Relaxed structures: amorphous SiO2/HfO2 with an oxide layer of 50% Na and 50% V

Each slab has the added oxide between SiO2 below and HfO2 above. Learned potentials melted, quenched and relaxed it. DFT then relaxed only its middle, for up to 12 steps.

A slab (Hf24Na4O108Si24V4), relaxed in r2SCAN:
164
Lattice="10.5 0 0 0 10.5 0 0 0 29" pbc="T T F"
O 0.8 4.905 5.207
O 2.121 7.28 5.191
O 3.674 9.359 5.496
O 4.831 1.484 5.601
O 0.813 2.128 5.553
O 10.127 7.461 5.562
O 3.021 3.514 5.668
Si 0.868 6.426 5.775
O 6.137 9.443 5.832
Si 1.425 3.586 5.956
O 0.05 10.174 5.965
Si 4.831 10.38 6.075
Si 3.241 7.932 6.163
O 5.405 4.219 6.341
O 4.287 6.705 6.348
Si 4.372 2.923 6.356
Si 9.913 8.779 6.516
O 6.742 6.724 6.584
Si 0.687 0.964 6.702
O 8.355 8.876 6.746
Si 6.857 8.357 6.828
Si 5.452 5.758 6.954
O 2.126 0.716 7.445
O 1.055 6.288 7.394
O 1.073 3.748 7.531
O 2.691 8.242 7.681
O 4.603 10.493 7.667
O 10.264 1.556 7.926
O 4.023 2.496 7.899
O 0.096 8.623 7.978
Si 3.498 0.993 8.297
Si 1.317 7.613 8.284
O 6.269 8.581 8.313
O 5.309 5.519 8.561
Si 0.381 2.865 8.685
O 9.516 3.732 8.881
O 10.238 6.289 9.589
Na 9.674 10.274 9.819
O 3.357 0.86 9.883
Si 9.425 4.942 9.906
O 1.55 7.803 9.874
Si 6.052 8.543 9.932
O 1.03 2.538 10.1
O 7.891 5.259 10.148
Si 4.817 5.731 10.092
O 3.272 5.347 10.377
O 5.147 7.289 10.402
O 5.3 9.841 10.506
O 7.526 8.431 10.643
Si 0.506 7.047 10.859
O 5.665 4.808 11.145
Si 4.024 0.086 11.169
O 10.163 4.489 11.264
O 0.37 9.992 11.534
Si 0.632 3.206 11.559
Si 7.205 5.014 11.598
O 9.757 7.522 11.754
O 3.001 9.521 11.827
Si 2.684 5.271 11.948
O 1.427 6.338 11.975
Si 8.19 7.838 12.024
O 7.052 0.544 12.065
O 2.002 3.777 12.155
O 7.631 3.626 12.322
O 4.347 1.127 12.403
O 10.089 2.314 12.383
O 7.499 6.396 12.411
Si 1.536 9.975 12.559
O 3.75 5.572 13.025
Na 4.934 3.614 13.086
O 8.205 8.905 13.226
O 1.92 0.944 13.258
Si 8.844 2.946 13.257
V 7.58 0.105 13.492
Na 3.973 7.688 13.544
Si 3.439 1.147 13.825
O 1.426 8.953 13.839
Na 0.233 6.999 14.048
O 8.35 1.629 14.073
O 9.305 4.179 14.154
O 5.935 7.139 14.625
O 6.304 10.35 14.575
O 3.787 2.445 14.68
O 3.663 10.286 14.762
O 5.786 4.319 15.095
V 6.376 5.912 15.582
O 0.315 2.692 15.718
Hf 2.095 9.226 15.739
O 3.077 7.484 15.767
O 8.066 5.885 15.888
Hf 9.553 4.499 16.101
O 0.509 5.886 16.164
Hf 5.213 10.153 16.29
O 0.328 8.431 16.369
Hf 4.686 3.291 16.486
O 1.624 0.479 16.888
O 5.152 1.434 16.862
V 0.278 1.616 16.987
O 5.466 6.113 17.072
O 9.519 0.449 17.211
O 8.912 3.247 17.423
O 3.499 9.44 17.374
O 3.163 4.458 17.477
Hf 3.465 6.535 17.46
V 0.239 7.106 17.465
O 6.291 9.193 17.578
O 5.948 3.773 17.924
O 9.642 5.74 18.227
O 1.683 7.064 18.347
O 0.722 2.445 18.456
O 9.681 8.146 18.654
O 3.18 1.792 19.017
Hf 2.631 10.452 18.971
O 4.544 7.015 19.094
Hf 9.322 10.284 19.128
Hf 5.881 5.212 19.184
Hf 9.383 3.326 19.343
O 7.094 6.954 19.348
Hf 2.459 3.548 19.392
Hf 5.851 8.629 19.398
O 8.704 1.557 19.556
Hf 8.933 6.718 19.819
O 0.76 10.138 19.785
O 7.864 4.675 19.947
O 4.222 9.757 19.946
O 0.659 4.381 19.989
O 4.142 4.502 19.975
O 7.657 9.526 19.98
O 2.431 3.11 21.589
O 5.928 3.111 21.591
O 9.43 3.106 21.593
O 2.43 8.358 21.605
O 5.929 8.359 21.605
O 9.429 8.355 21.603
O 2.431 0.384 21.792
O 5.933 0.384 21.794
O 9.431 0.378 21.797
O 2.43 5.636 21.79
O 5.936 5.636 21.794
O 9.432 5.634 21.79
Hf 0.681 4.521 22.075
Hf 4.181 4.524 22.075
Hf 7.683 4.521 22.078
Hf 0.682 9.769 22.088
Hf 4.181 9.771 22.088
Hf 7.68 9.769 22.09
Hf 2.432 1.86 23.174
Hf 5.932 1.859 23.175
Hf 9.432 1.855 23.177
Hf 2.431 7.102 23.184
Hf 5.933 7.105 23.186
Hf 9.433 7.102 23.184
O 7.677 3.148 23.547
O 0.684 3.15 23.545
O 4.178 3.152 23.546
O 0.682 0.711 23.607
O 4.182 0.713 23.605
O 7.682 0.71 23.61
O 0.681 5.956 23.605
O 4.181 5.957 23.604
O 7.687 5.955 23.608
O 0.681 8.397 23.56
O 4.18 8.397 23.56
O 7.677 8.396 23.561

A slab (Hf24Na4O108Si24V4), relaxed in r2SCAN:
164
Lattice="10.5 0 0 0 10.5 0 0 0 29" pbc="T T F"
O 8.537 1.519 5.212
O 7.627 9.33 5.248
O 7.318 6.586 5.314
O 9.685 7.836 5.444
O 8.149 4.062 5.487
O 0.241 3.421 5.555
O 1.026 5.926 5.718
Si 7.677 0.293 5.943
Si 9.214 2.897 5.871
O 5.529 4.662 5.859
Si 8.112 7.9 5.879
Si 7.079 5.138 6.049
O 2.837 4.144 6.106
Si 0.442 7.311 6.297
O 6.146 0.677 6.376
Si 1.261 4.443 6.356
O 1.574 8.473 6.563
Si 4.309 4.074 6.785
O 4.557 2.524 7.097
O 8.451 0.153 7.361
O 9.367 2.627 7.469
O 7.882 7.853 7.5
O 7.405 5.312 7.64
Si 5.653 1.527 7.696
O 10.353 6.924 7.748
O 3.285 7.091 7.861
Si 2.449 8.462 7.946
O 0.984 4.418 7.976
Si 8.473 1.536 8.229
O 4.376 4.827 8.219
O 7.002 2.208 8.299
O 3.362 9.729 8.294
Si 7.291 6.694 8.489
O 5.745 7.101 8.637
Si 4.351 6.326 8.795
O 5.03 0.896 9.027
Si 0.061 7.658 9.195
O 1.539 8.26 9.26
O 9.645 8.969 9.366
Si 1.011 3.947 9.518
O 1.636 2.443 9.586
Si 3.998 10.347 9.642
O 8.968 1.034 9.661
O 7.828 6.525 9.984
Si 8.826 10.014 10.215
O 10.082 3.745 10.29
O 1.87 5.032 10.345
O 3.999 6.391 10.373
O 10.295 6.657 10.419
O 7.321 9.435 10.357
O 2.729 0.315 10.491
O 4.849 9.594 10.788
Si 2.149 1.711 10.939
Si 8.887 6.493 11.208
Si 2.784 5.923 11.35
Si 6.26 9.832 11.532
O 3.11 2.782 11.716
O 9.348 10.332 11.735
Si 9.743 3.788 11.89
O 6.884 0.782 12.043
O 8.79 5.102 12.018
O 2.069 7.284 11.955
O 8.706 7.811 12.149
O 1.196 1.567 12.281
O 8.888 2.496 12.424
Si 8.437 0.965 12.571
O 3.223 5.099 12.648
O 0.628 3.954 12.745
Si 1.946 2.969 12.9
O 6.105 8.992 12.921
Si 1.925 7.976 13.407
O 0.545 8.865 13.548
V 9.249 8.893 13.467
O 3.19 9.02 13.705
O 10.192 6.316 13.947
O 8.633 0.149 13.969
O 4.78 6.787 14.033
V 4.847 8.427 14.088
O 2.656 3.123 14.343
O 2.108 6.924 14.644
Hf 3.345 5.211 14.673
O 8.453 8.269 14.696
V 0.303 6.223 15.435
O 0.873 1.703 15.657
O 5.204 8.831 15.656
O 1.719 4.8 15.851
Na 1.94 10.033 15.893
Na 7.365 9.988 15.916
O 4.705 4.793 15.984
Na 7.711 6.367 15.978
O 10.441 7.73 16.135
V 1.766 2.94 16.219
O 9.702 5.052 16.199
O 3.151 2.368 17.018
Na 10.051 1.177 17.745
O 8.69 9.782 17.684
O 0.76 3.277 17.769
O 3.632 6.747 17.837
O 6.162 6.685 17.791
O 3.55 10.091 17.782
O 5.769 3.065 17.941
O 0.909 9.864 17.853
O 6.053 10.219 17.877
Hf 4.853 5.057 17.962
O 8.832 6.67 18.017
O 0.893 6.539 18.081
Hf 4.718 1.275 18.215
Hf 10.075 5.021 18.206
Hf 4.755 8.432 18.179
Hf 10.036 8.376 18.213
O 8.348 1.532 19.154
O 3.231 4.622 19.158
O 8.442 4.576 19.276
Hf 7.527 10.153 19.322
Hf 2.281 6.596 19.447
Hf 7.399 6.675 19.436
Hf 2.083 10.1 19.402
Hf 1.924 3.008 19.508
Hf 7.153 3.043 19.48
O 3.282 1.459 19.556
O 3.335 8.399 19.661
O 5.961 4.965 19.84
O 6.012 8.346 19.801
O 8.562 8.401 19.784
O 0.793 1.332 19.906
O 5.904 1.31 19.913
O 0.805 8.341 19.924
O 0.753 4.772 19.95
O 7.151 3.094 21.544
O 7.149 6.598 21.546
O 7.148 10.105 21.542
O 1.903 3.089 21.564
O 1.902 6.594 21.567
O 1.903 10.096 21.566
O 4.622 3.096 21.748
O 4.619 6.598 21.744
O 4.619 10.097 21.746
O 9.876 10.094 21.75
O 9.876 3.091 21.752
O 9.876 6.595 21.754
Hf 0.494 1.343 22.047
Hf 5.739 1.347 22.026
Hf 0.491 4.843 22.049
Hf 5.737 4.848 22.027
Hf 0.492 8.345 22.049
Hf 5.736 8.349 22.025
Hf 3.158 3.094 23.146
Hf 8.399 3.092 23.133
Hf 3.158 6.595 23.147
Hf 8.399 6.596 23.133
Hf 3.158 10.095 23.147
Hf 8.399 10.096 23.131
O 1.863 1.347 23.524
O 7.106 1.352 23.503
O 1.861 4.844 23.523
O 7.106 4.849 23.5
O 1.862 8.347 23.524
O 7.106 8.354 23.496
O 4.307 1.344 23.564
O 9.549 1.342 23.565
O 4.305 4.847 23.562
O 9.545 4.842 23.564
O 4.306 8.345 23.563
O 9.546 8.346 23.566

A slab (Hf24Na4O108Si24V4), relaxed in r2SCAN:
164
Lattice="10.5 0 0 0 10.5 0 0 0 29" pbc="T T F"
O 0.289 7.352 5.18
O 8.168 8.371 5.179
O 7.539 0.433 5.339
O 5.524 9.154 5.31
O 8.546 5.795 5.388
O 2.95 8.216 5.385
O 7.878 3.098 5.714
Si 9.219 7.242 5.713
Si 7.068 9.426 5.78
O 3.415 0.221 6.041
Si 4.06 9.236 6.04
O 9.895 1.526 6.107
O 10.325 4.081 6.085
Si 1.636 7.568 6.107
Si 8.265 1.59 6.216
O 1.94 2.366 6.234
Si 8.732 4.411 6.207
Si 0.412 2.685 6.65
O 2.099 6.208 6.879
Si 2.875 1.327 7.085
O 9.375 7.399 7.331
O 1.203 8.597 7.296
O 7.112 9.356 7.412
O 4.313 8.902 7.591
O 4.19 2.051 7.73
O 7.849 1.303 7.794
O 8.316 4.594 7.751
O 9.588 9.929 8.044
Si 10.303 8.498 8.094
O 1.874 0.763 8.275
O 0.317 2.795 8.279
O 5.764 4.244 8.28
O 3.12 4.274 8.305
Si 2.657 5.803 8.354
Si 8.041 10.284 8.38
Si 4.426 3.384 8.633
O 3.954 6.67 8.81
Si 7.226 4.504 8.917
Si 4.438 8.174 8.996
Si 0.994 1.719 9.277
O 1.466 5.955 9.453
O 5.942 8.134 9.535
O 0.082 8.176 9.645
O 7.352 5.915 9.697
O 7.673 10.013 9.935
O 7.624 3.385 10.029
O 3.57 8.991 10.096
O 4.624 2.985 10.179
O 10.325 1.105 10.263
O 2.055 2.345 10.323
Si 0.571 6.857 10.439
Si 6.76 8.883 10.69
O 9.728 6.117 10.919
Si 8.114 6.235 11.079
O 7.653 7.761 11.485
Si 4.021 9.539 11.551
O 5.654 9.627 11.642
Si 7.628 3.455 11.654
Si 4.772 3.604 11.701
O 3.192 0.387 11.804
Si 10.027 1.409 11.838
Si 2.467 1.832 11.813
O 1.394 7.23 11.773
O 4.744 5.147 11.867
O 8.928 2.569 12.129
O 7.831 5.018 12.133
O 6.219 2.921 12.24
O 0.979 1.754 12.543
O 3.511 2.842 12.496
O 9.423 0.06 12.582
O 3.562 8.459 12.676
Si 2.082 7.91 13.053
O 1.181 9.218 13.483
Na 4.542 6.234 13.733
V 10.174 9.872 14.028
O 2.228 6.917 14.287
Na 0.998 4.792 14.539
O 3.275 4.353 14.845
O 9.283 8.736 14.855
O 10.367 0.663 15.086
O 2.869 1.523 15.186
V 3.764 2.961 15.55
O 4.318 7.654 15.727
O 5.485 2.784 15.795
Na 7.645 1.565 15.937
O 7.211 7.468 15.875
O 0.327 6.485 16.033
Hf 2.341 7.319 16.331
Hf 1.402 0.921 16.484
O 1.442 9.11 16.481
O 8.492 3.655 16.604
Hf 9.256 7.415 16.59
V 5.761 7.849 16.688
O 0.912 2.825 16.763
O 3.485 3.239 17.284
O 6.013 9.391 17.419
O 2.541 5.76 17.783
Hf 5.51 2.971 17.893
O 8.306 6.155 17.897
O 5.55 6.695 17.901
O 0.02 0.361 18.025
O 2.684 0.441 18.028
V 8.609 4.278 18.078
O 6.596 1.393 18.185
Hf 1.606 3.962 18.206
O 10.348 4.951 18.306
O 10.099 8.044 18.321
O 3.043 8.143 18.285
O 6.8 4.289 18.638
Hf 1.345 9.239 18.646
O 9.066 2.895 19.133
Hf 6.59 10.106 19.276
O 1.484 2.523 19.591
O 4.506 2.703 19.566
Hf 6.709 6.329 19.599
Hf 3.041 6.627 19.648
O 7.135 8.219 19.566
Hf 10.137 1.323 19.726
Hf 10.25 6.475 19.724
Hf 3.191 1.276 19.788
O 1.339 7.779 20.099
O 8.41 0.24 20.157
O 1.494 5.284 20.158
O 4.824 5.734 20.218
O 4.833 10.449 20.194
O 1.367 0.039 20.276
Na 7.099 2.675 20.281
O 8.495 5.496 20.302
O 3.149 1.325 21.893
O 6.645 1.322 21.891
O 10.148 1.32 21.891
O 3.141 6.573 21.887
O 6.648 6.571 21.889
O 10.15 6.57 21.889
O 3.146 4.047 22.082
O 6.648 4.045 22.083
O 10.148 4.042 22.078
O 3.148 9.299 22.084
O 6.647 9.295 22.081
O 10.148 9.295 22.08
Hf 1.396 5.165 22.371
Hf 4.897 5.163 22.37
Hf 8.399 5.162 22.371
Hf 1.398 10.415 22.374
Hf 4.898 10.416 22.375
Hf 8.398 10.413 22.373
Hf 3.147 2.579 23.475
Hf 6.647 2.578 23.474
Hf 10.147 2.578 23.473
Hf 3.146 7.827 23.471
Hf 6.647 7.828 23.471
Hf 10.148 7.827 23.472
O 1.398 1.287 23.846
O 4.898 1.288 23.848
O 8.397 1.286 23.843
O 1.397 6.536 23.845
O 4.893 6.538 23.838
O 8.399 6.536 23.841
O 1.395 3.729 23.9
O 4.897 3.729 23.9
O 8.399 3.728 23.901
O 1.396 8.978 23.901
O 4.898 8.978 23.9
O 8.396 8.977 23.9

A slab (Hf24Na4O108Si24V4), relaxed in r2SCAN:
164
Lattice="10.5 0 0 0 10.5 0 0 0 29" pbc="T T F"
O 8.62 4.161 5.182
O 0.747 5.16 5.34
O 5.714 4.137 5.375
O 2.702 7.331 5.468
O 5.277 7.773 5.654
O 3.892 2.138 5.802
O 7.341 6.293 5.791
Si 7.195 4.681 5.853
Si 10.064 4.243 6.002
O 3.81 9.864 5.979
O 3.202 4.806 6.09
Si 2.022 5.938 6.057
Si 4.367 3.67 6.225
Si 3.845 8.242 6.222
O 0.061 2.708 6.351
O 7.486 8.92 6.44
Si 6.628 7.547 6.508
O 9.301 0.423 6.62
Si 3.911 0.792 6.76
Si 8.727 9.537 7.271
O 7.202 4.192 7.391
O 1.394 6.51 7.44
O 9.757 8.275 7.354
Si 9.943 1.676 7.475
O 9.688 4.899 7.453
O 2.667 0.768 7.771
O 5.21 1.019 7.756
O 4.679 3.568 7.814
O 3.847 7.892 7.826
O 6.277 7.185 8.075
Si 0.535 7.675 8.16
Si 8.517 4.153 8.31
O 8.979 2.593 8.427
O 1.433 8.998 8.404
O 0.371 0.977 8.607
Si 5.148 2.332 8.743
O 8.257 10.079 8.722
Si 1.675 0.043 8.808
Si 4.896 7.31 8.933
O 6.511 2.65 9.561
O 8.171 4.989 9.612
O 4.448 5.881 9.578
O 0.058 7.102 9.595
O 4.059 2.159 9.931
Na 0.959 3.509 9.955
O 4.889 8.388 10.118
O 2.331 0.069 10.269
O 1.952 5.545 10.403
Si 8.399 10.05 10.356
Si 3.49 5.56 10.87
O 7.931 8.595 10.89
O 9.876 10.279 10.928
O 7.516 0.764 11.01
Si 0.612 6.39 10.98
Si 7.025 2.292 11.073
Si 8.531 4.933 11.19
O 10.125 5.07 11.25
O 0.544 2.148 11.449
Si 4.184 2.575 11.495
O 8.023 3.44 11.626
O 3.807 4.135 11.569
Si 4.511 8.151 11.683
Si 2.644 0.076 11.86
O 3.745 6.748 11.927
Si 0.065 0.791 12.025
O 7.814 6.168 11.961
O 5.712 2.356 12.066
Si 7.525 7.753 12.208
O 3.662 9.384 12.206
O 3.355 1.49 12.348
O 0.815 7.243 12.251
O 5.928 7.997 12.407
O 1.292 10.395 12.684
O 9.616 0.987 13.37
O 7.948 8.367 13.646
O 5.542 10.261 14.015
Na 1.327 6.62 14.347
V 6.32 8.835 14.552
Hf 5.184 1.725 14.737
V 10.158 2.081 14.653
O 1.199 2.789 14.704
O 9.026 3.38 14.652
O 4.52 3.651 14.723
O 5.287 7.511 14.872
O 6.983 5.24 15.268
Na 9.288 9.343 15.258
O 9.636 6.042 15.374
V 8.581 4.815 15.646
O 3.03 5.606 15.623
Hf 5.024 5.641 15.752
O 6.635 1.555 15.899
O 9.973 1.09 15.985
O 3.719 1.496 15.997
Hf 2.739 3.441 16.032
O 7.018 9.323 15.966
O 4.385 4.199 17.297
O 8.725 4.396 17.287
O 1.745 2.108 17.443
O 1.658 4.562 17.453
O 4.917 6.775 17.464
Hf 6.833 0.393 17.608
O 1.536 7.344 17.624
O 4.94 9.769 17.595
Na 10.294 6.017 17.706
O 1.562 10.119 17.713
O 8.74 9.664 17.776
Hf 3.034 6.082 17.933
Hf 3.382 0.756 18.018
Hf 10.288 0.711 18.072
O 8.293 1.697 18.223
O 5.421 1.685 18.342
O 7.171 7.578 18.982
Hf 5.129 8.431 19.045
Hf 1.541 3.387 19.128
Hf 4.951 3.429 19.125
Hf 8.675 3.464 19.148
Hf 1.571 8.661 19.114
O 9.865 7.626 19.194
V 8.509 8.585 19.25
O 3.246 2.217 19.424
O 10.416 2.198 19.35
O 3.344 7.483 19.395
O 6.799 4.251 19.512
O 10.302 4.671 19.589
O 3.252 4.774 19.582
O 3.307 9.937 19.601
O 6.785 9.948 19.562
O 10.379 9.99 19.669
O 1.547 3.505 21.242
O 5.045 3.51 21.239
O 8.554 3.505 21.242
O 1.55 8.754 21.25
O 5.049 8.759 21.247
O 8.558 8.754 21.25
O 1.546 0.782 21.445
O 5.048 0.784 21.439
O 8.55 0.781 21.444
O 1.548 6.033 21.443
O 5.05 6.037 21.435
O 8.551 6.034 21.439
Hf 3.299 4.922 21.723
Hf 6.799 4.923 21.722
Hf 10.3 4.92 21.727
Hf 3.296 10.171 21.732
Hf 6.798 10.172 21.731
Hf 10.3 10.169 21.736
Hf 1.547 2.26 22.83
Hf 5.047 2.26 22.824
Hf 8.548 2.257 22.828
Hf 1.55 7.505 22.834
Hf 5.051 7.507 22.829
Hf 8.553 7.504 22.833
O 3.296 3.555 23.198
O 6.796 3.554 23.194
O 10.297 3.553 23.203
O 3.298 8.803 23.206
O 6.801 8.802 23.203
O 10.303 8.801 23.212
O 3.298 1.114 23.254
O 6.796 1.114 23.252
O 10.296 1.112 23.258
O 3.303 6.36 23.251
O 6.8 6.361 23.25
O 10.299 6.359 23.255

A slab (Hf24Na4O108Si24V4), relaxed in r2SCAN:
164
Lattice="10.5 0 0 0 10.5 0 0 0 29" pbc="T T F"
O 6.755 5.609 5.295
O 3.919 6.022 5.286
O 9.316 6.219 5.303
O 10.026 8.776 5.302
O 8.464 3.611 5.47
O 1.366 6.71 5.468
O 8.96 0.891 5.684
Si 8.218 5.173 5.869
Si 10.4 7.28 5.87
O 2.693 2.35 5.982
O 5.055 3.831 6.037
Si 5.292 5.45 5.969
O 0.951 0.298 6.15
Si 9.948 10.167 6.152
Si 2.692 6.386 6.32
Si 8.991 2.382 6.389
O 4.995 1.237 6.677
Si 1.38 1.749 6.748
Si 4.161 2.634 6.654
O 0.071 2.704 6.661
O 3.12 7.67 7.214
O 5.401 6.365 7.336
O 5.299 9.043 7.288
O 2.547 5.173 7.413
O 8.339 5.241 7.488
O 10.437 7.407 7.501
O 8.08 2.36 7.743
O 9.418 9.768 7.65
Si 5.199 0.071 7.803
Si 4.609 7.704 7.871
O 3.86 3.095 8.176
O 1.715 1.569 8.311
O 6.625 0.3 8.511
Si 9.597 8.398 8.5
Si 3.162 4.442 8.741
O 3.906 0.121 8.781
O 8.208 7.57 8.77
Si 8.342 5.941 8.929
Si 7.535 1.523 8.952
Si 2.622 0.846 9.442
O 4.725 7.921 9.448
O 6.905 5.436 9.598
O 4.266 5.139 9.717
O 8.806 1.05 9.8
O 6.555 2.443 9.839
O 1.882 4.163 9.758
O 9.563 5.569 9.821
O 10.215 8.772 9.956
O 1.963 10.101 10.248
O 2.801 1.963 10.618
Si 5.679 5.27 10.564
Na 0.821 6.086 10.847
Si 1.653 3.07 10.986
Si 4.749 7.947 11.045
O 0.183 2.352 11.108
Si 9.31 1.504 11.259
Si 6.53 2.545 11.441
O 5.496 6.606 11.507
O 3.187 8.013 11.48
Si 9.999 9.059 11.541
O 5.848 4.018 11.642
Si 2.345 9.398 11.655
O 5.485 9.227 11.796
O 9.506 0.047 11.97
O 8.068 2.319 11.968
O 5.549 1.406 12.072
O 9.056 7.861 12.1
O 0.949 8.911 12.293
O 1.92 3.808 12.392
O 3.287 10.402 12.521
Si 4.909 0.041 12.665
O 0.13 5.923 13.209
Na 4.216 4.012 13.332
Si 9.321 6.851 13.395
O 7.992 5.988 13.628
Na 6.776 8.255 13.591
V 1.423 4.798 13.908
O 5.356 5.761 13.965
O 2.741 5.663 14.12
O 5.344 10.346 14.22
O 3.995 2.209 14.541
O 9.43 7.993 14.556
V 6.681 5.66 14.866
O 1.173 3.947 15.297
V 4.422 0.967 15.473
O 6.773 4.065 15.525
O 1.556 7.626 15.554
O 6.622 7.205 15.657
Na 3.901 8.206 15.651
V 0.192 8.582 15.652
O 3.104 0.031 15.804
O 0.495 10.221 15.751
O 5.272 1.464 16.996
O 2.775 2.144 17.261
O 2.771 5.454 17.348
O 10.252 8.199 17.258
O 0.242 2.046 17.413
O 8.019 5.584 17.4
O 5.307 8.993 17.445
O 7.877 9.057 17.447
Hf 1.642 0.44 17.469
O 7.789 1.936 17.47
O 0.244 5.444 17.467
O 5.521 5.511 17.481
Hf 1.5 3.77 17.65
Hf 6.918 3.882 17.604
O 2.38 8.934 17.654
Hf 1.565 7.055 17.793
Hf 6.767 7.273 17.764
Hf 6.791 0.18 17.883
Hf 4.111 2.019 18.888
Hf 9.37 1.984 18.894
Hf 4.143 5.438 18.919
Hf 9.398 5.514 18.945
Hf 3.992 8.974 18.975
Hf 9.328 8.969 18.986
O 0.295 0.068 19.115
O 3.008 0.338 19.071
O 8.317 3.76 19.109
O 5.574 3.562 19.202
O 2.99 3.716 19.178
O 3.025 7.137 19.233
O 8.238 7.255 19.241
O 8.257 0.228 19.307
O 5.521 0.283 19.413
O 0.317 3.708 19.376
O 0.308 7.223 19.432
O 5.518 7.249 19.402
O 4.406 1.955 21.046
O 9.657 1.96 21.043
O 4.41 5.456 21.046
O 9.66 5.462 21.045
O 4.412 8.961 21.049
O 9.664 8.954 21.046
O 1.681 1.955 21.239
O 6.931 1.957 21.242
O 1.685 5.456 21.241
O 6.935 5.457 21.24
O 1.69 8.955 21.24
O 6.937 8.954 21.241
Hf 0.57 0.204 21.526
Hf 5.818 0.205 21.53
Hf 0.567 3.706 21.526
Hf 5.817 3.707 21.529
Hf 0.569 7.207 21.53
Hf 5.821 7.206 21.53
Hf 3.152 1.954 22.628
Hf 8.402 1.956 22.627
Hf 3.153 5.453 22.63
Hf 8.404 5.456 22.629
Hf 3.156 8.955 22.631
Hf 8.406 8.955 22.63
O 4.447 0.207 23.003
O 9.696 0.208 22.994
O 4.444 3.705 22.998
O 9.694 3.708 22.995
O 4.447 7.203 22.999
O 9.698 7.206 23.001
O 2.005 0.204 23.055
O 7.256 0.204 23.056
O 2.003 3.703 23.056
O 7.254 3.708 23.057
O 2.006 7.206 23.059
O 7.257 7.205 23.059

A slab (Hf24Na4O108Si24V4), relaxed in r2SCAN:
164
Lattice="10.5 0 0 0 10.5 0 0 0 29" pbc="T T F"
O 10.09 9.16 5.193
O 9.346 1.275 5.277
O 10.116 6.56 5.263
O 9.196 4.045 5.409
O 2.081 8.043 5.503
Si 0.441 7.893 5.774
O 7.469 5.895 5.943
Si 9.2 10.285 5.969
Si 9.087 5.543 6.054
O 4.703 9.292 6.093
O 7.614 9.796 6.065
Si 9.341 2.633 6.198
O 4.55 5.86 6.25
O 5.853 1.203 6.259
Si 3.198 8.731 6.575
Si 6.062 10.117 6.604
O 5.995 3.833 6.72
Si 6.083 5.442 6.716
O 0.166 2.857 7.1
Si 6.465 2.39 7.202
O 8.076 2.392 7.178
O 2.293 9.936 7.169
O 0.282 7.858 7.416
O 10.027 10.475 7.374
O 1.754 5.787 7.517
Si 3.392 6.002 7.451
O 9.614 5.577 7.631
O 3.493 7.612 7.727
Si 1.002 10.329 8.069
O 6.267 6.156 8.159
Si 0.398 6.431 8.226
O 6.15 9.936 8.221
O 3.85 4.76 8.421
O 1.461 1.271 8.65
Si 0.568 2.601 8.642
O 6.029 2.026 8.72
Si 5.273 5.346 9.252
Si 6.147 0.552 9.364
O 9.6 2.523 9.422
O 1.457 3.599 9.56
O 0.712 9.651 9.61
O 0.325 6.403 9.782
O 6.264 4.212 9.867
Na 8.984 4.992 9.989
O 7.574 0.625 10.117
O 4.803 0.212 10.186
Si 8.696 1.737 10.539
O 4.976 6.38 10.458
Si 2.328 3.458 10.934
O 3.646 4.358 10.969
O 2.893 1.94 11.121
Si 0.257 10.02 11.141
O 9.765 0.814 11.298
O 7.929 2.975 11.315
Si 6.363 3.496 11.35
Si 4.271 1.154 11.405
O 5.49 2.18 11.63
Si 4.457 5.519 11.819
Na 1.392 6.602 11.801
O 10.072 8.745 11.921
Na 4.726 8.316 11.998
O 1.429 4.005 12.167
O 1.436 10.469 12.188
O 5.785 4.641 12.342
O 4.192 0.066 12.572
O 3.549 6.444 12.66
O 6.5 7.136 12.932
O 9.638 4.186 13.449
Si 10.101 8.569 13.575
Si 1.161 0.477 13.737
V 0.644 3.801 13.774
O 0.772 7.527 13.918
O 0.783 2.028 13.973
O 8.655 8.131 14.16
O 10.401 10.052 14.239
Si 4.035 10.262 14.166
O 7.735 2.409 14.283
V 7.273 6.98 14.326
O 4.373 8.699 14.311
O 2.521 0.19 14.551
O 7.61 5.3 14.671
O 5.143 0.617 14.93
O 1.187 4.906 14.979
V 7.829 3.615 15.322
O 3.62 6.212 15.496
O 6.228 7.506 15.58
Hf 1.45 6.857 15.743
Na 8.218 10.234 15.732
V 4.362 7.616 15.846
O 2.74 8.485 16.145
O 9.245 3.424 16.305
O 6.437 3.302 16.404
O 10.33 7.81 16.49
Hf 5.198 1.446 16.69
O 3.568 2.631 16.664
O 6.957 0.788 17.419
O 4.584 7.614 17.637
O 1.816 6.829 17.785
O 4.196 10.442 17.82
Si 10.111 8.57 17.909
O 8.842 9.548 17.851
O 8.132 5.152 18.09
O 1.204 4.337 18.188
O 4.73 4.935 18.176
Hf 2.931 8.695 18.244
O 0.988 9.478 18.247
Hf 3.134 3.543 18.31
Hf 9.755 3.629 18.281
Hf 6.541 3.881 18.421
O 10.451 1.802 18.515
O 5.146 2.418 18.78
Hf 8.056 0.532 19.104
O 8.05 2.63 19.06
O 9.932 7.428 19.119
O 2.688 1.971 19.479
Hf 1.304 5.99 19.53
O 6.522 7.413 19.547
Hf 1.049 0.616 19.611
Hf 4.788 6.394 19.585
Hf 4.501 0.754 19.664
Hf 8.175 6.406 19.669
O 3.037 7.421 19.827
O 9.934 4.925 20.026
O 2.88 10.001 20.046
O 6.361 10.419 20.036
O 2.936 4.871 20.083
O 6.445 4.939 20.14
O 9.807 10.292 20.169
O 4.654 0.849 21.742
O 1.142 0.855 21.738
O 8.154 0.854 21.74
O 1.137 6.102 21.735
O 4.653 6.099 21.737
O 8.142 6.105 21.738
O 1.143 3.579 21.929
O 4.646 3.573 21.927
O 8.143 3.578 21.931
O 1.148 8.829 21.925
O 4.651 8.826 21.93
O 8.149 8.827 21.935
Hf 2.894 4.692 22.216
Hf 6.394 4.696 22.221
Hf 9.892 4.697 22.219
Hf 2.899 9.945 22.222
Hf 6.402 9.945 22.224
Hf 9.899 9.949 22.222
Hf 1.143 2.112 23.32
Hf 4.647 2.111 23.322
Hf 8.146 2.111 23.321
Hf 1.145 7.362 23.315
Hf 4.648 7.359 23.319
Hf 8.148 7.359 23.323
O 2.896 0.82 23.689
O 6.402 0.821 23.693
O 9.899 0.821 23.696
O 2.895 3.261 23.747
O 9.893 3.263 23.748
O 2.895 6.069 23.681
O 6.396 6.069 23.695
O 9.892 6.071 23.691
O 2.896 8.509 23.747
O 9.901 8.512 23.748
O 6.392 3.262 23.75
O 6.396 8.511 23.752
